Relaxed surfaces of GeS (Cmc21)

Miller indices refer to the conventional cell with roughly a = 3.6 Å, b = 10.9 Å, c = 4.3 Å. A slab's termination, or an adsorbate's site, needn't be the most stable one. Unless it was free, the lattice is the bulk crystal's, which may come from another functional.

A (010) slab (6 Ge and 6 S atoms), relaxed in r2SCAN+rVV10:
12
Lattice="3.6138 0 0 0 4.3856 0 0 0 27.3715" pbc="T T F"
Ge 0 2.187 6.975
S 1.807 3.784 7.26
S 0 1.6 9.305
Ge 1.807 0.006 9.596
Ge 1.807 2.238 12.361
S 0 3.824 12.666
S 1.807 1.631 14.705
Ge 0 0.045 15.011
Ge 0 2.199 17.776
S 1.807 3.793 18.066
S 0 1.591 20.111
Ge 1.807 4.38 20.397
